Relaxed structures from a DFT study of the hcp Re(0001) / bcc Mo(110) junction

They can include metastable forms and reference structures, such as a clean host or a free molecule. Learned potentials proposed many of the starting structures, and made any amorphous part.

The stack (Mo70Re75), relaxed in r2SCAN under constraints:
145
Lattice="8.2304 0 0 1.4475 11.9745 0 0 0 34" pbc="T T F"
Re 2.756 1.594 6.5
Re 5.499 1.594 6.5
Re 8.243 1.594 6.5
Re 1.399 3.988 6.5
Re 4.143 3.988 6.5
Re 6.886 3.988 6.5
Re 2.786 6.383 6.5
Re 5.53 6.383 6.5
Re 8.273 6.383 6.5
Re 1.43 8.778 6.5
Re 4.173 8.778 6.5
Re 6.917 8.778 6.5
Re 2.817 11.173 6.5
Re 5.56 11.173 6.5
Re 8.304 11.173 6.5
Re 2.741 0.003 8.733
Re 5.484 0.003 8.733
Re 8.228 0.003 8.733
Re 1.384 2.398 8.733
Re 4.128 2.398 8.733
Re 6.871 2.398 8.733
Re 2.771 4.793 8.733
Re 5.515 4.793 8.733
Re 8.258 4.793 8.733
Re 1.415 7.188 8.733
Re 4.158 7.188 8.733
Re 6.902 7.188 8.733
Re 2.802 9.583 8.733
Re 5.545 9.583 8.733
Re 8.289 9.583 8.733
Re 2.768 1.596 10.984
Re 5.513 1.6 10.977
Re 8.256 1.608 10.995
Re 1.398 3.992 11
Re 4.141 3.977 10.998
Re 6.885 3.992 11.004
Re 2.776 6.372 10.998
Re 5.509 6.364 10.99
Re 8.256 6.378 10.989
Re 1.421 8.773 10.973
Re 4.161 8.768 10.98
Re 6.904 8.761 10.981
Re 2.826 11.182 10.965
Re 5.57 11.177 10.975
Re 8.314 11.168 10.984
Re 5.525 9.59 13.144
Re 0.005 0.017 13.179
Re 5.499 0.007 13.168
Re 1.424 2.41 13.23
Re 4.15 2.388 13.249
Re 6.888 2.392 13.22
Re 2.789 4.803 13.231
Re 8.262 4.777 13.234
Re 1.393 7.177 13.19
Re 4.158 7.202 13.214
Re 6.886 7.157 13.217
Re 2.754 9.567 13.169
Re 8.238 9.57 13.16
Re 4.187 11.969 13.204
Re 5.517 4.779 13.257
Re 8.339 1.522 15.415
Re 2.693 6.429 15.418
Re 1.339 8.725 15.417
Re 6.679 8.692 15.393
Re 4.053 8.923 15.386
Re 8.424 11.012 15.372
Re 2.883 11.21 15.411
Re 5.775 11.256 15.373
Re 2.838 1.517 15.473
Re 5.675 1.626 15.49
Re 4.091 3.905 15.48
Re 1.399 3.972 15.465
Re 6.932 4.045 15.466
Re 5.348 6.335 15.487
Re 8.185 6.423 15.457
Mo 5.497 3.971 17.743
Mo 6.536 6.533 17.75
Mo 7.494 9.176 17.725
Mo 2.118 9.943 17.668
Mo 4.971 10.729 17.713
Mo 8.09 11.808 17.74
Mo 1.46 0.621 17.792
Mo 4.464 1.401 17.752
Mo 7.562 2.323 17.779
Mo 2.43 3.128 17.805
Mo 8.551 4.811 17.809
Mo 3.414 5.617 17.783
Mo 1.304 7.318 17.792
Mo 4.331 8.099 17.752
Mo 8.243 0.124 19.977
Mo 3.049 0.955 19.985
Mo 6.091 1.85 19.999
Mo 0.916 2.697 20.027
Mo 3.974 3.527 20.006
Mo 7.026 4.415 20.008
Mo 1.852 5.248 20.029
Mo 4.911 6.09 20.003
Mo 7.95 6.986 19.991
Mo 2.758 7.822 19.981
Mo 5.806 8.675 19.958
Mo 8.831 9.546 19.971
Mo 3.614 10.375 19.961
Mo 6.647 11.238 19.958
Mo 1.553 0.54 22.208
Mo 4.593 1.398 22.218
Mo 7.638 2.258 22.215
Mo 2.457 3.107 22.219
Mo 5.499 3.971 22.23
Mo 8.543 4.836 22.222
Mo 3.36 5.685 22.214
Mo 6.405 6.546 22.217
Mo 1.216 7.404 22.211
Mo 4.262 8.252 22.201
Mo 7.299 9.111 22.207
Mo 2.107 9.96 22.199
Mo 5.145 10.807 22.205
Mo 8.185 11.669 22.201
Mo 0.038 0.123 24.441
Mo 3.081 0.979 24.441
Mo 6.124 1.834 24.441
Mo 0.936 2.689 24.441
Mo 3.979 3.545 24.441
Mo 7.022 4.4 24.441
Mo 1.834 5.255 24.441
Mo 4.877 6.111 24.441
Mo 7.92 6.966 24.441
Mo 2.732 7.821 24.441
Mo 5.775 8.677 24.441
Mo 8.818 9.532 24.441
Mo 3.631 10.387 24.441
Mo 6.673 11.243 24.441
Mo 1.56 0.551 26.667
Mo 4.602 1.406 26.667
Mo 7.645 2.262 26.667
Mo 2.458 3.117 26.667
Mo 5.501 3.972 26.667
Mo 8.543 4.828 26.667
Mo 3.356 5.683 26.667
Mo 6.399 6.538 26.667
Mo 1.211 7.394 26.667
Mo 4.254 8.249 26.667
Mo 7.297 9.104 26.667
Mo 2.109 9.96 26.667
Mo 5.152 10.815 26.667
Mo 8.195 11.67 26.667

The stack (Mo69Re75), relaxed in r2SCAN under constraints:
144
Lattice="8.2304 0 0 1.4475 11.9745 0 0 0 34" pbc="T T F"
Re 2.756 1.594 6.5
Re 5.499 1.594 6.5
Re 8.243 1.594 6.5
Re 1.399 3.988 6.5
Re 4.143 3.988 6.5
Re 6.886 3.988 6.5
Re 2.786 6.383 6.5
Re 5.53 6.383 6.5
Re 8.273 6.383 6.5
Re 1.43 8.778 6.5
Re 4.173 8.778 6.5
Re 6.917 8.778 6.5
Re 2.817 11.173 6.5
Re 5.56 11.173 6.5
Re 8.304 11.173 6.5
Re 2.741 0.003 8.733
Re 5.484 0.003 8.733
Re 8.228 0.003 8.733
Re 1.384 2.398 8.733
Re 4.128 2.398 8.733
Re 6.871 2.398 8.733
Re 2.771 4.793 8.733
Re 5.515 4.793 8.733
Re 8.258 4.793 8.733
Re 1.415 7.188 8.733
Re 4.158 7.188 8.733
Re 6.902 7.188 8.733
Re 2.802 9.583 8.733
Re 5.545 9.583 8.733
Re 8.289 9.583 8.733
Re 2.774 1.584 10.974
Re 5.511 1.588 10.995
Re 8.255 1.603 10.965
Re 1.408 3.989 10.983
Re 4.152 3.977 10.983
Re 6.89 3.997 10.991
Re 2.781 6.372 10.987
Re 5.518 6.37 10.986
Re 8.261 6.392 10.99
Re 1.414 8.781 10.968
Re 4.167 8.767 10.998
Re 6.892 8.776 10.991
Re 2.824 11.176 10.985
Re 5.563 11.161 10.979
Re 8.292 11.179 10.986
Re 8.193 -0.001 13.161
Re 1.418 2.401 13.184
Re 4.146 2.4 13.209
Re 6.896 2.397 13.189
Re 2.806 4.791 13.221
Re 5.521 4.781 13.242
Re 8.282 4.794 13.189
Re 1.418 7.195 13.187
Re 4.164 7.181 13.217
Re 6.874 7.174 13.211
Re 2.786 9.587 13.176
Re 8.255 9.571 13.167
Re 4.195 11.965 13.222
Re 5.439 0.004 13.252
Re 5.517 9.606 13.254
Re 8.251 11.12 15.343
Re 2.865 11.217 15.341
Re 8.368 1.513 15.374
Re 5.713 1.642 15.412
Re 1.415 3.883 15.407
Re 6.998 4.078 15.409
Re 2.659 6.282 15.415
Re 8.25 6.464 15.396
Re 3.951 8.719 15.417
Re 1.304 8.828 15.384
Re 6.749 8.774 15.434
Re 2.927 1.578 15.451
Re 4.219 3.953 15.513
Re 5.453 6.402 15.507
Re 5.564 11.168 15.69
Mo 7.069 0.14 17.688
Mo 1.833 0.854 17.704
Mo 4.753 1.713 17.747
Mo 7.934 2.654 17.688
Mo 2.76 3.491 17.733
Mo 5.802 4.28 17.733
Mo 0.687 5.182 17.704
Mo 3.836 6.082 17.73
Mo 6.875 6.865 17.73
Mo 1.669 7.702 17.708
Mo 4.896 8.649 17.749
Mo 7.819 9.494 17.695
Mo 2.555 10.222 17.688
Mo 0.404 0.475 19.912
Mo 3.424 1.307 19.932
Mo 6.463 2.184 19.943
Mo 1.286 3.041 19.938
Mo 4.341 3.9 19.945
Mo 7.402 4.746 19.945
Mo 2.238 5.617 19.949
Mo 5.294 6.46 19.948
Mo 8.353 7.325 19.939
Mo 3.179 8.181 19.943
Mo 6.212 9.052 19.935
Mo 9.227 9.896 19.915
Mo 4.04 10.741 19.894
Mo 7.038 11.594 19.906
Mo 7.125 0.045 22.133
Mo 8.021 2.609 22.148
Mo 1.614 7.756 22.147
Mo 2.511 10.319 22.132
Mo 1.933 0.9 22.151
Mo 4.977 1.759 22.155
Mo 2.839 3.465 22.152
Mo 5.886 4.325 22.161
Mo 0.703 5.183 22.154
Mo 3.751 6.039 22.16
Mo 6.797 6.898 22.152
Mo 4.656 8.608 22.156
Mo 7.703 9.462 22.154
Mo 5.542 11.17 22.15
Mo 0.428 0.478 24.38
Mo 3.471 1.333 24.38
Mo 6.514 2.189 24.38
Mo 1.326 3.044 24.38
Mo 4.369 3.899 24.38
Mo 7.412 4.755 24.38
Mo 2.224 5.61 24.38
Mo 5.267 6.465 24.38
Mo 8.31 7.321 24.38
Mo 3.122 8.176 24.38
Mo 6.165 9.031 24.38
Mo 9.208 9.887 24.38
Mo 4.02 10.742 24.38
Mo 7.063 11.597 24.38
Mo 7.137 0.05 26.606
Mo 1.95 0.906 26.606
Mo 4.992 1.761 26.606
Mo 8.035 2.616 26.606
Mo 2.848 3.472 26.606
Mo 5.89 4.327 26.606
Mo 0.703 5.182 26.606
Mo 3.746 6.038 26.606
Mo 6.789 6.893 26.606
Mo 1.601 7.748 26.606
Mo 4.644 8.604 26.606
Mo 7.687 9.459 26.606
Mo 2.499 10.314 26.606
Mo 5.542 11.17 26.606

The stack (Mo70Re74), relaxed in r2SCAN under constraints:
144
Lattice="8.2304 0 0 1.4475 11.9745 0 0 0 34" pbc="T T F"
Re 2.756 1.594 6.5
Re 5.499 1.594 6.5
Re 8.243 1.594 6.5
Re 1.399 3.988 6.5
Re 4.143 3.988 6.5
Re 6.886 3.988 6.5
Re 2.786 6.383 6.5
Re 5.53 6.383 6.5
Re 8.273 6.383 6.5
Re 1.43 8.778 6.5
Re 4.173 8.778 6.5
Re 6.917 8.778 6.5
Re 2.817 11.173 6.5
Re 5.56 11.173 6.5
Re 8.304 11.173 6.5
Re 2.741 0.003 8.733
Re 5.484 0.003 8.733
Re 8.228 0.003 8.733
Re 1.384 2.398 8.733
Re 4.128 2.398 8.733
Re 6.871 2.398 8.733
Re 2.771 4.793 8.733
Re 5.515 4.793 8.733
Re 8.258 4.793 8.733
Re 1.415 7.188 8.733
Re 4.158 7.188 8.733
Re 6.902 7.188 8.733
Re 2.802 9.583 8.733
Re 5.545 9.583 8.733
Re 8.289 9.583 8.733
Re 2.772 1.603 10.973
Re 5.488 1.565 10.95
Re 8.264 1.59 11.01
Re 1.439 3.979 10.992
Re 4.185 4.021 10.972
Re 6.889 3.971 10.968
Re 8.27 6.35 11.003
Re 2.796 6.377 10.992
Re 5.542 6.404 11.031
Re 1.416 8.749 11.019
Re 4.155 8.777 11.002
Re 6.902 8.778 11.03
Re 2.794 11.158 11
Re 5.54 11.173 11.011
Re 8.281 11.169 11.033
Re 4.174 2.48 13.043
Re 6.83 2.274 13.07
Re 8.347 4.679 13.138
Re 2.639 0.103 13.153
Re 1.393 2.388 13.24
Re 2.855 4.809 13.217
Re 5.673 4.836 13.224
Re 1.455 7.111 13.17
Re 4.168 7.189 13.199
Re 6.996 7.212 13.228
Re 2.75 9.612 13.191
Re 5.449 9.6 13.179
Re 8.288 9.614 13.209
Re 6.787 11.958 13.279
Re 9.629 11.958 13.255
Re 3.763 1.784 15.44
Re 7.381 3.03 15.401
Re 4.659 4.314 15.446
Re 5.683 7.02 15.438
Re 6.829 9.64 15.436
Re 6.471 0.476 15.456
Re 1.107 1.022 15.502
Re 1.8 3.757 15.463
Re 8.01 5.645 15.477
Re 2.81 6.273 15.488
Re 8.937 8.042 15.492
Re 3.748 8.775 15.512
Re 1.556 10.504 15.511
Re 4.686 11.174 15.47
Mo 5.575 2.392 17.532
Mo 6.439 4.95 17.561
Mo 7.359 7.565 17.638
Mo 6.164 11.796 17.581
Mo 7.757 0.703 17.692
Mo 2.53 1.531 17.711
Mo 0.393 3.246 17.69
Mo 3.387 4.081 17.686
Mo 1.264 5.815 17.666
Mo 4.316 6.619 17.681
Mo 2.196 8.376 17.67
Mo 5.25 9.183 17.658
Mo 8.276 10.139 17.662
Mo 3.117 10.937 17.668
Mo 6.203 0.267 19.876
Mo 1.017 1.102 19.902
Mo 4.069 1.947 19.87
Mo 7.086 2.833 19.87
Mo 1.901 3.676 19.899
Mo 4.95 4.505 19.869
Mo 7.978 5.392 19.868
Mo 2.803 6.241 19.894
Mo 5.847 7.077 19.879
Mo 8.886 7.953 19.882
Mo 3.714 8.801 19.892
Mo 6.756 9.667 19.883
Mo 1.568 10.511 19.888
Mo 4.625 11.359 19.876
Mo 7.721 0.683 22.106
Mo 2.537 1.532 22.112
Mo 5.577 2.39 22.107
Mo 8.617 3.248 22.111
Mo 3.435 4.095 22.107
Mo 6.474 4.956 22.108
Mo 1.284 5.812 22.113
Mo 4.33 6.659 22.109
Mo 7.372 7.522 22.109
Mo 2.187 8.377 22.118
Mo 5.232 9.228 22.111
Mo 8.273 10.091 22.11
Mo 3.087 10.941 22.115
Mo 6.129 11.797 22.111
Mo 6.2 0.251 24.338
Mo 1.013 1.106 24.338
Mo 4.056 1.961 24.338
Mo 7.098 2.817 24.338
Mo 1.911 3.672 24.338
Mo 4.954 4.527 24.338
Mo 7.997 5.383 24.338
Mo 2.809 6.238 24.338
Mo 5.852 7.093 24.338
Mo 8.895 7.949 24.338
Mo 3.707 8.804 24.338
Mo 6.75 9.659 24.338
Mo 1.562 10.515 24.338
Mo 4.605 11.37 24.338
Mo 7.722 0.678 26.564
Mo 2.534 1.534 26.564
Mo 5.577 2.389 26.564
Mo 8.62 3.244 26.564
Mo 3.432 4.1 26.564
Mo 6.475 4.955 26.564
Mo 1.288 5.81 26.564
Mo 4.33 6.666 26.564
Mo 7.373 7.521 26.564
Mo 2.186 8.376 26.564
Mo 5.228 9.232 26.564
Mo 8.271 10.087 26.564
Mo 3.084 10.942 26.564
Mo 6.127 11.798 26.564

The stack (Mo70Re74), relaxed in r2SCAN under constraints:
144
Lattice="8.2304 0 0 1.4475 11.9745 0 0 0 34" pbc="T T F"
Re 2.756 1.594 6.5
Re 5.499 1.594 6.5
Re 8.243 1.594 6.5
Re 1.399 3.988 6.5
Re 4.143 3.988 6.5
Re 6.886 3.988 6.5
Re 2.786 6.383 6.5
Re 5.53 6.383 6.5
Re 8.273 6.383 6.5
Re 1.43 8.778 6.5
Re 4.173 8.778 6.5
Re 6.917 8.778 6.5
Re 2.817 11.173 6.5
Re 5.56 11.173 6.5
Re 8.304 11.173 6.5
Re 2.741 0.003 8.733
Re 5.484 0.003 8.733
Re 8.228 0.003 8.733
Re 1.384 2.398 8.733
Re 4.128 2.398 8.733
Re 6.871 2.398 8.733
Re 2.771 4.793 8.733
Re 5.515 4.793 8.733
Re 8.258 4.793 8.733
Re 1.415 7.188 8.733
Re 4.158 7.188 8.733
Re 6.902 7.188 8.733
Re 2.802 9.583 8.733
Re 5.545 9.583 8.733
Re 8.289 9.583 8.733
Re 2.741 1.609 11.019
Re 5.499 1.588 10.964
Re 8.263 1.581 10.959
Re 1.421 3.976 11.027
Re 4.168 3.994 10.973
Re 6.916 3.995 10.964
Re 2.788 6.382 11.005
Re 5.531 6.384 10.991
Re 8.284 6.38 10.983
Re 1.417 8.764 10.988
Re 4.148 8.78 10.993
Re 6.906 8.767 10.99
Re 2.782 11.172 11.012
Re 5.526 11.167 10.962
Re 8.302 11.157 11.014
Re 6.868 2.405 13.07
Re 6.868 11.95 13.099
Re 2.648 0 13.176
Re 4.094 2.383 13.162
Re 2.825 4.786 13.189
Re 5.561 4.797 13.185
Re 8.296 4.817 13.186
Re 1.431 7.176 13.239
Re 4.194 7.185 13.197
Re 6.952 7.185 13.214
Re 2.764 9.575 13.227
Re 5.531 9.589 13.172
Re 8.291 9.571 13.223
Re 8.129 0.07 13.305
Re 1.316 2.393 13.332
Re 5.786 1.589 15.266
Re 2.885 1.568 15.403
Re 4.363 3.845 15.416
Re 7.192 3.851 15.42
Re 1.701 4.014 15.445
Re 5.561 6.221 15.406
Re 2.902 6.444 15.404
Re 6.762 8.648 15.415
Re 4.116 8.89 15.404
Re 8.029 11.042 15.435
Re 2.61 11.224 15.42
Re 5.415 11.211 15.377
Re 8.358 6.346 15.511
Re 1.354 8.772 15.516
Mo 8.175 1.623 17.42
Mo 5.148 0.716 17.616
Mo 2.97 2.588 17.733
Mo 5.966 3.32 17.676
Mo 0.702 4.197 17.748
Mo 3.836 5.104 17.698
Mo 6.896 5.919 17.713
Mo 1.719 6.736 17.743
Mo 4.815 7.605 17.68
Mo 7.943 8.474 17.734
Mo 2.766 9.28 17.732
Mo 5.792 10.114 17.707
Mo 8.966 11.017 17.738
Mo 3.685 11.908 17.666
Mo 6.71 1.192 19.834
Mo 3.672 0.354 19.901
Mo 1.47 2.048 19.878
Mo 4.527 2.904 19.907
Mo 7.551 3.744 19.907
Mo 5.419 5.473 19.93
Mo 8.468 6.333 19.95
Mo 6.358 8.037 19.946
Mo 4.233 9.758 19.93
Mo 7.278 10.618 19.927
Mo 2.094 11.477 19.91
Mo 2.366 4.628 19.955
Mo 3.3 7.186 19.952
Mo 1.182 8.89 19.951
Mo 5.173 0.776 22.134
Mo 8.21 1.626 22.128
Mo 3.021 2.476 22.137
Mo 6.063 3.321 22.132
Mo 0.871 4.183 22.143
Mo 3.919 5.04 22.145
Mo 2.682 9.336 22.149
Mo 5.728 10.19 22.142
Mo 8.768 11.049 22.137
Mo 3.58 11.9 22.135
Mo 6.964 5.892 22.15
Mo 1.777 6.758 22.163
Mo 4.823 7.615 22.151
Mo 7.866 8.474 22.155
Mo 3.65 0.344 24.372
Mo 6.693 1.2 24.372
Mo 1.505 2.055 24.372
Mo 4.548 2.91 24.372
Mo 7.591 3.766 24.372
Mo 2.403 4.621 24.372
Mo 5.446 5.476 24.372
Mo 8.489 6.332 24.372
Mo 3.301 7.187 24.372
Mo 6.344 8.042 24.372
Mo 1.156 8.898 24.372
Mo 4.199 9.753 24.372
Mo 7.242 10.608 24.372
Mo 2.054 11.464 24.372
Mo 5.171 0.772 26.598
Mo 8.214 1.627 26.598
Mo 3.026 2.483 26.598
Mo 6.069 3.338 26.598
Mo 0.882 4.193 26.598
Mo 3.924 5.049 26.598
Mo 6.967 5.904 26.598
Mo 1.78 6.759 26.598
Mo 4.823 7.615 26.598
Mo 7.865 8.47 26.598
Mo 2.678 9.325 26.598
Mo 5.721 10.181 26.598
Mo 8.763 11.036 26.598
Mo 3.576 11.891 26.598

One of the parted halves (Re75), relaxed in r2SCAN with the first 30 atoms held:
75
Lattice="8.2304 0 0 1.4475 11.9745 0 0 0 34" pbc="T T F"
Re 2.756 1.594 6.5
Re 5.499 1.594 6.5
Re 8.243 1.594 6.5
Re 1.399 3.988 6.5
Re 4.143 3.988 6.5
Re 6.886 3.988 6.5
Re 2.786 6.383 6.5
Re 5.53 6.383 6.5
Re 8.273 6.383 6.5
Re 1.43 8.778 6.5
Re 4.173 8.778 6.5
Re 6.917 8.778 6.5
Re 2.817 11.173 6.5
Re 5.56 11.173 6.5
Re 8.304 11.173 6.5
Re 2.741 0.003 8.733
Re 5.484 0.003 8.733
Re 8.228 0.003 8.733
Re 1.384 2.398 8.733
Re 4.128 2.398 8.733
Re 6.871 2.398 8.733
Re 2.771 4.793 8.733
Re 5.515 4.793 8.733
Re 8.258 4.793 8.733
Re 1.415 7.188 8.733
Re 4.158 7.188 8.733
Re 6.902 7.188 8.733
Re 2.802 9.583 8.733
Re 5.545 9.583 8.733
Re 8.289 9.583 8.733
Re 2.755 1.593 10.955
Re 5.499 1.593 10.955
Re 8.242 1.593 10.955
Re 1.399 3.988 10.955
Re 4.142 3.988 10.955
Re 6.886 3.988 10.955
Re 2.786 6.383 10.955
Re 5.529 6.383 10.955
Re 8.273 6.383 10.954
Re 1.429 8.778 10.955
Re 4.172 8.778 10.955
Re 6.915 8.778 10.955
Re 2.816 11.173 10.955
Re 5.559 11.173 10.955
Re 8.303 11.173 10.955
Re 2.739 0.009 13.245
Re 5.483 0.009 13.246
Re 8.226 0.009 13.246
Re 1.383 2.404 13.245
Re 4.126 2.404 13.245
Re 6.87 2.404 13.246
Re 2.77 4.799 13.246
Re 5.514 4.799 13.246
Re 8.257 4.798 13.245
Re 1.413 7.193 13.245
Re 4.157 7.193 13.245
Re 6.9 7.194 13.245
Re 2.8 9.588 13.245
Re 5.544 9.589 13.246
Re 8.287 9.589 13.246
Re 2.75 1.602 15.356
Re 5.493 1.602 15.356
Re 8.237 1.602 15.356
Re 1.393 3.997 15.355
Re 4.138 3.996 15.355
Re 6.881 3.997 15.356
Re 2.78 6.392 15.355
Re 5.524 6.392 15.355
Re 8.268 6.392 15.355
Re 1.423 8.786 15.356
Re 4.166 8.786 15.355
Re 6.91 8.786 15.356
Re 2.811 11.182 15.355
Re 5.554 11.182 15.356
Re 8.298 11.182 15.355

One of the parted halves (Mo70), relaxed in r2SCAN with the first 28 atoms held:
70
Lattice="8.2304 0 0 1.4475 11.9745 0 0 0 34" pbc="T T F"
Mo 0.038 0.123 24.441
Mo 3.081 0.979 24.441
Mo 6.124 1.834 24.441
Mo 0.936 2.689 24.441
Mo 3.979 3.545 24.441
Mo 7.022 4.4 24.441
Mo 1.834 5.255 24.441
Mo 4.877 6.111 24.441
Mo 7.92 6.966 24.441
Mo 2.732 7.821 24.441
Mo 5.775 8.677 24.441
Mo 8.818 9.532 24.441
Mo 3.631 10.387 24.441
Mo 6.673 11.243 24.441
Mo 1.56 0.551 26.667
Mo 4.602 1.406 26.667
Mo 7.645 2.262 26.667
Mo 2.458 3.117 26.667
Mo 5.501 3.972 26.667
Mo 8.543 4.828 26.667
Mo 3.356 5.683 26.667
Mo 6.399 6.538 26.667
Mo 1.211 7.394 26.667
Mo 4.254 8.249 26.667
Mo 7.297 9.104 26.667
Mo 2.109 9.96 26.667
Mo 5.152 10.815 26.667
Mo 8.195 11.67 26.667
Mo 1.559 0.551 17.86
Mo 4.603 1.406 17.861
Mo 7.645 2.262 17.86
Mo 2.458 3.117 17.86
Mo 5.5 3.973 17.86
Mo 8.544 4.827 17.86
Mo 3.355 5.683 17.86
Mo 6.399 6.538 17.86
Mo 1.211 7.394 17.861
Mo 4.254 8.249 17.86
Mo 7.296 9.105 17.86
Mo 2.109 9.96 17.86
Mo 5.151 10.815 17.86
Mo 8.195 11.669 17.86
Mo 0.038 0.124 19.972
Mo 3.081 0.979 19.972
Mo 6.124 1.834 19.972
Mo 0.936 2.689 19.972
Mo 3.979 3.545 19.972
Mo 7.022 4.4 19.972
Mo 1.834 5.255 19.972
Mo 4.877 6.111 19.972
Mo 7.92 6.966 19.972
Mo 2.732 7.821 19.972
Mo 5.775 8.677 19.972
Mo 8.818 9.532 19.972
Mo 3.63 10.387 19.972
Mo 6.673 11.243 19.972
Mo 1.56 0.551 22.213
Mo 4.602 1.406 22.213
Mo 7.645 2.261 22.213
Mo 2.457 3.117 22.213
Mo 5.5 3.972 22.213
Mo 8.543 4.828 22.213
Mo 3.355 5.683 22.213
Mo 6.398 6.538 22.213
Mo 1.211 7.393 22.213
Mo 4.253 8.249 22.213
Mo 7.297 9.104 22.213
Mo 2.109 9.96 22.213
Mo 5.152 10.815 22.213
Mo 8.195 11.67 22.213
